Relaxed surfaces of HgCd2F6 (Immm)

Miller indices refer to the conventional cell with roughly a = 3.8 Å, b = 11.5 Å, c = 5.4 Å. A slab's termination, or an adsorbate's site, needn't be the most stable one. Unless it was free, the lattice is the bulk crystal's, which may come from another functional.

A (051) slab (10 Cd, 30 F and 5 Hg atoms), relaxed in r2SCAN+rVV10 with the first 17 atoms held:
45
Lattice="3.8286 0 0 1.9143 14.7281 0 0 0 25.286" pbc="T T F"
F 3.829 3.445 10.656
F 1.914 9.222 10.986
Hg 1.914 4.737 11.203
F 1.914 0.252 11.42
F 3.829 6.029 11.75
Cd 3.829 1.488 11.919
F 1.914 11.763 12.062
F 1.914 2.707 12.46
Cd 3.829 12.981 12.603
F 3.829 8.44 12.771
F 1.914 14.218 13.101
Hg 1.914 9.732 13.318
F 1.914 5.247 13.536
F 3.829 11.025 13.866
Cd 3.829 6.484 14.034
F 3.829 2.03 14.177
F 1.914 7.702 14.575
F 3.829 4.776 7.157
F 1.914 1.681 7.798
Cd 1.914 6.01 7.829
F 3.829 7.206 8.105
Cd 3.829 2.866 8.386
F 1.914 13.12 8.517
F 1.914 4.086 8.923
Hg 3.829 14.41 9.042
F 3.829 10.069 9.272
F 3.829 0.972 9.625
Cd 1.914 11.228 9.817
F 1.914 6.788 9.949
Cd 3.829 8.043 10.39
F 3.829 12.471 10.351
Cd 1.914 3.213 14.779
F 3.829 13.436 14.897
F 3.829 4.472 15.219
Hg 1.914 14.724 15.473
F 1.914 10.287 15.632
F 1.914 1.228 15.975
Cd 3.829 11.515 16.147
F 3.829 7.168 16.251
F 1.914 12.698 16.721
Cd 1.914 8.374 16.816
F 1.914 4.002 17.129
F 3.829 9.583 17.388
Hg 3.829 5.208 17.474
F 1.914 6.497 18.106

A (010) slab (12 Cd, 36 F and 6 Hg atoms), relaxed in r2SCAN+rVV10:
54
Lattice="3.8286 0 0 0 10.85 0 0 0 31.6077" pbc="T T F"
F 1.914 6.758 7.239
F 1.914 4.049 7.259
Hg 0 5.404 7.385
F 0 1.475 9.012
F 0 9.352 8.988
Cd 1.914 8.114 9.139
Cd 1.914 2.713 9.172
F 0 6.772 9.243
F 0 4.054 9.263
Cd 0 10.838 10.805
F 1.914 1.303 10.94
F 1.914 9.527 10.903
F 1.914 6.749 11.036
F 1.914 4.079 11.067
Cd 0 5.417 11.127
F 0 9.558 12.838
F 0 1.299 12.876
Hg 1.914 8.168 12.917
Hg 1.914 2.676 12.964
F 0 4.097 13.007
F 0 6.749 12.979
Cd 0 0.002 14.801
F 1.914 9.527 14.825
F 1.914 1.327 14.89
F 1.914 4.079 14.943
Cd 0 5.42 14.899
F 1.914 6.754 14.879
F 0 1.386 16.718
F 0 6.809 16.728
Cd 1.914 8.142 16.709
F 0 9.483 16.665
Cd 1.914 2.71 16.807
F 0 4.035 16.783
Hg 0 0.037 18.644
F 1.914 6.814 18.628
F 1.914 9.466 18.6
F 1.914 1.413 18.732
Hg 0 5.394 18.691
F 1.914 4.004 18.769
Cd 1.914 8.145 20.481
F 0 9.484 20.541
F 0 6.813 20.572
F 0 1.409 20.668
F 0 4.035 20.705
Cd 1.914 2.724 20.802
F 1.914 9.508 22.345
Cd 0 -0.001 22.435
F 1.914 6.791 22.365
Cd 0 5.449 22.469
F 1.914 1.238 22.595
F 1.914 4.21 22.62
Hg 1.914 8.159 24.223
F 0 9.514 24.349
F 0 6.805 24.369
